Relaxed structures from a DFT study of the etch step (*O)SiF3 + COF2(g) → *OCOF + SiF4(g) (COF2 breaking the last Si-O back bond; once the site has reacted with 1 HF) on α-quartz SiO2(0001) with 9.7 F per nm²

They can include metastable forms, forms that only their symmetry keeps from distorting, and reference structures, such as a clean host or a free molecule. Many lattices were held, and may come from another functional. Learned potentials proposed many of the starting structures, and made any amorphous part.

A slab (1 C, 13 F, 15 H, 71 O and 34 Si atoms), relaxed in r2SCAN+rVV10 with the first 56 atoms held:
134
Lattice="12.8783 0 0 -6.4392 11.153 0 0 0 25" pbc="T T F"
O 4.898 0.035 6
H 0.004 0.703 6.009
O 0.299 1.628 6
H 8.283 2.296 6.009
O 8.578 3.222 6
H 3.683 3.89 6.009
O 3.978 4.815 6
H -0.916 5.483 6.009
O -0.621 6.408 6
H 7.363 7.076 6.009
O 7.658 8.001 6
H 2.764 8.669 6.009
O 3.058 9.595 6
H -1.836 10.263 6.009
H 6.634 0.006 6.192
H 2.035 1.599 6.192
H 10.314 3.192 6.192
H 5.714 4.786 6.192
H 1.115 6.379 6.192
H -3.484 7.972 6.192
H 4.794 9.565 6.192
O 7.541 0.274 6.441
O 2.942 1.867 6.441
O -1.658 3.46 6.441
O 6.621 5.054 6.441
O 2.022 6.647 6.441
O -2.578 8.24 6.441
O 5.701 9.833 6.441
Si 4.106 0.968 7.098
Si -0.493 2.562 7.098
Si 7.786 4.155 7.098
Si 3.186 5.748 7.098
Si -1.413 7.342 7.098
Si 6.866 8.935 7.098
Si 2.267 10.528 7.098
O 9.677 0.514 7.697
O 5.077 2.107 7.697
O 0.478 3.7 7.697
O 8.757 5.293 7.697
O 4.157 6.887 7.697
O -0.442 8.48 7.697
O -5.042 10.073 7.697
O -0.869 1.538 8.291
O 7.41 3.131 8.291
O 2.81 4.724 8.291
O -1.789 6.317 8.291
O 6.49 7.911 8.291
O 1.891 9.504 8.291
O -2.709 11.097 8.291
Si 10.744 0.739 8.89
Si 6.144 2.333 8.89
Si 1.545 3.926 8.89
Si -3.054 5.519 8.89
Si 5.224 7.113 8.89
Si 0.625 8.706 8.89
Si -3.974 10.299 8.89
O 6.646 0.92 9.484
O 2.048 2.526 9.522
O 10.343 4.112 9.484
O 5.722 5.697 9.48
O 1.125 7.3 9.497
O -3.474 8.888 9.487
O 4.786 10.471 9.479
O 10.055 1.578 10.09
O 5.449 3.164 10.094
O 0.843 4.766 10.082
O 9.117 6.359 10.082
O 4.491 7.932 10.071
O -0.078 9.545 10.085
O -4.664 11.144 10.085
Si 1.723 1.473 10.712
Si 10.012 3.078 10.681
Si 5.397 4.667 10.681
Si 0.797 6.258 10.689
Si -3.828 7.858 10.687
Si 4.436 9.429 10.666
Si -0.115 11.041 10.682
O 4.864 0.174 11.311
O 0.257 1.743 11.325
O 8.539 3.359 11.273
O 3.931 4.926 11.301
O -0.673 6.52 11.297
O 7.58 8.142 11.277
O 2.957 9.699 11.258
O 7.398 0.091 11.872
O 2.815 1.663 11.903
O -1.789 3.271 11.873
O 6.489 4.871 11.855
O 1.883 6.443 11.874
O -2.736 8.036 11.868
O 5.491 9.603 11.861
Si 4.155 1.006 12.489
Si -0.485 2.561 12.504
Si 7.813 4.183 12.458
Si 3.201 5.748 12.49
Si -1.412 7.354 12.468
Si 6.852 8.978 12.472
Si 2.272 10.523 12.468
O -5.133 10.191 13.005
O 9.708 0.493 13.056
O 5.091 2.142 13.146
O 0.495 3.693 13.112
O 8.787 5.321 13.057
O 4.176 6.881 13.092
O -0.43 8.496 13.055
O -0.885 1.576 13.716
O 7.456 3.166 13.656
O 2.826 4.731 13.689
O -1.78 6.372 13.699
O 6.509 7.944 13.672
O 1.897 9.522 13.678
O -2.588 11.034 13.66
H -4.794 10.136 13.922
Si 10.793 0.655 14.236
Si 1.627 3.833 14.247
Si -3.012 5.503 14.238
Si 5.313 7.044 14.227
Si 0.676 8.64 14.217
Si 6.261 2.293 14.255
F 6.83 0.874 14.633
F 2.199 2.411 14.634
F 5.887 5.628 14.618
F 1.219 7.227 14.649
F 10.401 4.105 14.72
F 4.923 10.405 14.661
C -2.971 11.031 14.916
O -3.868 10.392 15.372
F 10.115 1.286 15.498
F 5.693 2.956 15.549
F 1.018 4.444 15.55
F 9.2 6.215 15.463
F 4.677 7.655 15.518
F 0.014 9.294 15.478
F 4.238 0.647 15.678

A slab (1 C, 13 F, 15 H, 71 O and 34 Si atoms), relaxed in r2SCAN+rVV10 with the first 56 atoms held:
134
Lattice="12.8783 0 0 -6.4392 11.153 0 0 0 25" pbc="T T F"
O 4.898 0.035 6
H 0.004 0.703 6.009
O 0.299 1.628 6
H 8.283 2.296 6.009
O 8.578 3.221 6
H 3.683 3.89 6.009
O 3.978 4.815 6
H -0.916 5.483 6.009
O -0.621 6.408 6
H 7.363 7.076 6.009
O 7.658 8.001 6
H 2.764 8.669 6.009
O 3.058 9.595 6
H -1.836 10.263 6.009
H 6.634 0.006 6.192
H 2.035 1.599 6.192
H 10.314 3.192 6.192
H 5.714 4.786 6.192
H 1.115 6.379 6.192
H -3.484 7.972 6.192
H 4.794 9.565 6.192
O 7.541 0.274 6.441
O 2.942 1.867 6.441
O -1.658 3.46 6.441
O 6.621 5.053 6.441
O 2.022 6.647 6.441
O -2.578 8.24 6.441
O 5.701 9.833 6.441
Si 4.106 0.968 7.098
Si -0.493 2.562 7.098
Si 7.786 4.155 7.098
Si 3.187 5.748 7.098
Si -1.413 7.341 7.098
Si 6.866 8.935 7.098
Si 2.267 10.528 7.098
O 9.677 0.513 7.697
O 5.077 2.107 7.697
O 0.478 3.7 7.697
O 8.757 5.293 7.697
O 4.157 6.887 7.697
O -0.442 8.48 7.697
O -5.042 10.073 7.697
O -0.869 1.538 8.291
O 7.41 3.131 8.291
O 2.81 4.724 8.291
O -1.789 6.317 8.291
O 6.49 7.911 8.291
O 1.891 9.504 8.291
O -2.709 11.097 8.291
Si 10.744 0.739 8.89
Si 6.144 2.333 8.89
Si 1.545 3.926 8.89
Si -3.054 5.519 8.89
Si 5.225 7.113 8.89
Si 0.625 8.706 8.89
Si -3.974 10.299 8.89
O 6.642 0.92 9.486
O 2.046 2.525 9.521
O 10.344 4.114 9.486
O 5.723 5.697 9.48
O 1.128 7.299 9.495
O -3.474 8.888 9.486
O 4.784 10.471 9.479
O 10.059 1.581 10.09
O 5.449 3.164 10.093
O 0.845 4.765 10.083
O 9.116 6.359 10.08
O 4.491 7.932 10.07
O -0.079 9.544 10.085
O -4.665 11.144 10.084
Si 1.724 1.472 10.711
Si 10.017 3.08 10.685
Si 5.396 4.667 10.681
Si 0.799 6.258 10.687
Si -3.828 7.859 10.685
Si 4.433 9.427 10.666
Si -0.117 11.038 10.683
O 4.861 0.165 11.315
O 0.26 1.742 11.328
O 8.545 3.362 11.278
O 3.931 4.93 11.301
O -0.674 6.518 11.29
O 7.58 8.145 11.275
O 2.954 9.696 11.257
O 7.396 0.089 11.872
O 2.819 1.663 11.899
O -1.783 3.274 11.877
O 6.488 4.87 11.854
O 1.881 6.444 11.875
O -2.735 8.036 11.866
O 5.487 9.601 11.862
Si 4.155 1.003 12.49
Si -0.481 2.56 12.509
Si 7.814 4.186 12.46
Si 3.202 5.752 12.489
Si -1.41 7.353 12.462
Si 6.852 8.983 12.469
Si 2.27 10.521 12.467
O -0.424 8.493 13.045
O -5.132 10.198 12.992
O 9.708 0.491 13.05
O 5.096 2.138 13.141
O 0.503 3.685 13.124
O 8.781 5.33 13.057
O 4.176 6.888 13.09
O -0.889 1.576 13.719
O 7.455 3.171 13.659
O 2.831 4.738 13.691
O -1.778 6.371 13.692
O 6.51 7.951 13.672
O 1.895 9.523 13.681
O -2.59 11.04 13.67
H -4.82 10.179 13.921
Si 10.786 0.658 14.236
Si 1.647 3.818 14.247
Si -3.031 5.539 14.244
Si 5.312 7.053 14.225
Si 0.673 8.641 14.215
Si 6.263 2.293 14.253
F 6.838 0.879 14.635
F 2.24 2.396 14.608
F 5.882 5.638 14.622
F 1.213 7.231 14.657
F 4.915 10.411 14.67
F 10.357 4.152 14.779
C -2.99 11.055 14.921
F 9.174 6.308 15.43
O -3.927 10.466 15.366
F 10.102 1.295 15.49
F 5.686 2.955 15.545
F 4.675 7.67 15.515
F -0.001 9.298 15.468
F 1.053 4.398 15.572
F 4.253 0.62 15.695
